Relaxed surfaces of PbCuPd5Mn3 (C2/m)

Miller indices refer to the conventional cell with roughly a = 9.4 Å, b = 5.7 Å, c = 12.8 Å, beta = 116.0°. A slab's termination, or an adsorbate's site, needn't be the most stable one. Unless it was free, the lattice is the bulk crystal's, which may come from another functional.

A (001) slab with H added as an adsorbate (4 Cu, 1 H, 12 Mn, 4 Pb and 20 Pd atoms, net moment 0.2 μB), relaxed in RPBE with the first 32 atoms held:
41
Lattice="5.5754 0 0 -2.5688 4.9483 0 0 0 35.7382" pbc="T T F"
Pb 4.024 0.943 5.676
Pd 1.237 0.937 6.345
Cu -0.001 3.388 6.339
Pd 2.745 3.419 6.345
Pd -1.183 2.396 8.52
Mn 1.587 2.423 8.516
Mn -2.445 4.873 8.535
Pd 0.335 4.894 8.52
Pd 0.337 1.491 10.766
Mn 3.126 1.488 10.753
Mn -0.946 3.962 10.754
Pd 1.838 3.962 10.766
Pd 1.854 0.562 12.991
Mn 4.646 0.564 13.003
Pd 3.362 3.044 12.991
Mn 0.537 3.061 12.987
Cu -1.992 4.598 15.214
Pd -0.642 2.072 15.262
Pd 0.872 4.563 15.262
Pb 2.148 2.082 15.557
Pb -0.729 3.83 17.682
Pd 0.547 1.349 17.977
Cu 3.411 1.315 18.026
Pd 2.061 3.841 17.977
Pd 2.135 0.402 20.248
Mn 4.918 0.4 20.237
Pd 3.634 2.868 20.248
Mn 0.882 2.851 20.252
Pd -0.419 1.95 22.473
Mn 2.366 1.95 22.485
Mn -1.706 4.424 22.486
Pd 1.083 4.421 22.473
Pd 1.083 1.019 24.722
Mn 3.86 1.042 24.703
Mn -0.186 3.501 24.698
Pd 2.601 3.517 24.722
Pd 2.717 0.042 26.928
Cu 1.439 2.513 26.917
Pd 4.22 2.516 26.927
Pb 5.509 0.039 27.616
H 0.106 3.322 27.723

A (001) slab with H added as an adsorbate (4 Cu, 1 H, 12 Mn, 4 Pb and 20 Pd atoms, net moment 0.1 μB), relaxed in RPBE with the first 32 atoms held:
41
Lattice="5.5754 0 0 -2.5688 4.9483 0 0 0 35.7382" pbc="T T F"
Pb 4.024 0.943 5.676
Pd 1.237 0.937 6.345
Cu -0.001 3.388 6.339
Pd 2.745 3.419 6.345
Pd -1.183 2.396 8.52
Mn 1.587 2.423 8.516
Mn -2.445 4.873 8.535
Pd 0.335 4.894 8.52
Pd 0.337 1.491 10.766
Mn 3.126 1.488 10.753
Mn -0.946 3.962 10.754
Pd 1.838 3.962 10.766
Pd 1.854 0.562 12.991
Mn 4.646 0.564 13.003
Pd 3.362 3.044 12.991
Mn 0.537 3.061 12.987
Cu -1.992 4.598 15.214
Pd -0.642 2.072 15.262
Pd 0.872 4.563 15.262
Pb 2.148 2.082 15.557
Pb -0.729 3.83 17.682
Pd 0.547 1.349 17.977
Cu 3.411 1.315 18.026
Pd 2.061 3.841 17.977
Pd 2.135 0.402 20.248
Mn 4.918 0.4 20.237
Pd 3.634 2.868 20.248
Mn 0.882 2.851 20.252
Pd -0.419 1.95 22.473
Mn 2.366 1.95 22.485
Mn -1.706 4.424 22.486
Pd 1.083 4.421 22.473
Pd 1.092 1.001 24.72
Mn 3.889 1.025 24.71
Mn -0.149 3.478 24.723
Pd 2.622 3.518 24.72
Pd -1.265 2.464 26.944
Cu 1.444 2.51 26.926
Pd 0.237 4.936 26.944
H 2.814 1.678 27.641
Pb -2.549 4.937 27.698

A (001) slab (4 Cu, 12 Mn, 4 Pb and 20 Pd atoms), relaxed in RPBE with the first 32 atoms held:
40
Lattice="5.5754 0 0 -2.5688 4.9483 0 0 0 35.7382" pbc="T T F"
Pb 4.024 0.943 5.676
Pd 1.237 0.937 6.345
Cu -0.001 3.388 6.339
Pd 2.745 3.419 6.345
Pd -1.183 2.396 8.52
Mn 1.587 2.423 8.516
Mn -2.445 4.873 8.535
Pd 0.335 4.894 8.52
Pd 0.337 1.491 10.766
Mn 3.126 1.488 10.753
Mn -0.946 3.962 10.754
Pd 1.838 3.962 10.766
Pd 1.854 0.562 12.991
Mn 4.646 0.564 13.003
Pd 3.362 3.044 12.991
Mn 0.537 3.061 12.987
Cu -1.992 4.598 15.214
Pd -0.642 2.072 15.262
Pd 0.872 4.563 15.262
Pb 2.148 2.082 15.557
Pb -0.729 3.83 17.682
Pd 0.547 1.349 17.977
Cu 3.411 1.315 18.026
Pd 2.061 3.841 17.977
Pd 2.135 0.402 20.248
Mn 4.918 0.4 20.237
Pd 3.634 2.868 20.248
Mn 0.882 2.851 20.252
Pd -0.419 1.95 22.473
Mn 2.366 1.95 22.485
Mn -1.706 4.424 22.486
Pd 1.083 4.421 22.473
Pd 1.067 1.029 24.725
Mn 3.852 1.047 24.703
Mn -0.181 3.497 24.721
Pd 2.586 3.526 24.725
Pd 2.736 0.036 26.893
Cu 1.402 2.536 26.904
Pd 4.236 2.501 26.893
Pb 5.522 0.03 27.589
